Relaxed structures: I4/mmm Y2BiO2(101) on Imm2 SrSi6N8(010)

4 cells of Y2BiO2(101) on 3 of SrSi6N8(010), with [010] along [100]; the film is strained by +3.4% and +2.0% in the plane and −2.3% along its normal. The learned potential PET-MAD placed the film on the substrate, for up to three pairs of terminations. DFT then relaxed up to 6 Å on each side of the interface, with the rest of the substrate held and the rest of the film rigid, and the same atoms of each slab alone.

The strained slab of I4/mmm Y2BiO2(101) alone (16 Bi, 32 O and 32 Y atoms), relaxed in r2SCAN+rVV10:
80
Lattice="0 7.8632 0 -14.42 0 0 0 0 26.88" pbc="T T F"
Bi -6.932 1.951 6.954
Bi -14.141 3.919 6.956
Bi -6.933 5.883 6.954
Bi -14.142 7.847 6.954
O -3.33 1.953 7.088
O -10.54 3.918 7.087
O -3.331 5.884 7.088
O -10.54 7.85 7.087
Y -11.465 1.953 7.369
Y -4.256 3.918 7.37
Y -11.463 5.884 7.368
Y -4.256 7.85 7.369
Y -1.795 1.953 8.629
Y -9.005 3.918 8.63
Y -1.796 5.885 8.63
Y -9.005 7.85 8.63
O -10.038 1.953 8.99
O -2.828 3.919 8.99
O -10.037 5.884 8.989
O -2.828 7.851 8.989
Bi -6.097 1.954 9.887
Bi -13.306 3.922 9.889
Bi -6.097 5.886 9.887
Bi -13.306 7.85 9.887
O -2.267 1.954 10.833
O -9.477 3.92 10.833
O -2.268 5.885 10.834
O -9.477 7.851 10.833
Y -10.521 1.953 11.122
Y -3.311 3.919 11.122
Y -10.521 5.885 11.121
Y -3.311 7.851 11.122
Y -0.618 1.943 12.321
Y -7.828 3.909 12.321
Y -0.618 5.875 12.321
Y -7.828 7.84 12.321
O -8.878 1.958 12.63
O -1.668 3.924 12.63
O -8.878 5.89 12.63
O -1.668 7.855 12.63
Bi -5.023 1.96 13.549
Bi -12.233 3.926 13.549
Bi -5.023 5.892 13.549
Bi -12.233 7.858 13.549
O -8.383 0 14.46
O -1.173 1.966 14.46
O -8.383 3.932 14.46
O -1.173 5.897 14.46
Y -2.223 0.013 14.768
Y -9.433 1.979 14.768
Y -2.223 3.945 14.768
Y -9.433 5.91 14.768
Y -6.653 0.003 15.831
Y -13.863 1.969 15.831
Y -6.653 3.935 15.831
Y -13.863 5.9 15.831
O -0.471 0.002 16.236
O -7.681 1.968 16.236
O -0.471 3.933 16.236
O -7.681 5.899 16.236
Bi -10.9 0 17.523
Bi -3.69 1.966 17.523
Bi -10.9 3.931 17.523
Bi -3.69 5.897 17.523
O -7.154 0.002 18.064
O -14.364 1.968 18.064
O -7.154 3.934 18.064
O -14.364 5.9 18.064
Y -0.939 0.002 18.353
Y -8.149 1.967 18.353
Y -0.939 3.933 18.353
Y -8.149 5.899 18.353
Y -5.598 0.002 19.482
Y -12.808 1.968 19.482
Y -5.598 3.934 19.482
Y -12.808 5.899 19.482
O -13.716 0.002 19.927
O -6.506 1.968 19.927
O -13.716 3.934 19.927
O -6.506 5.9 19.927
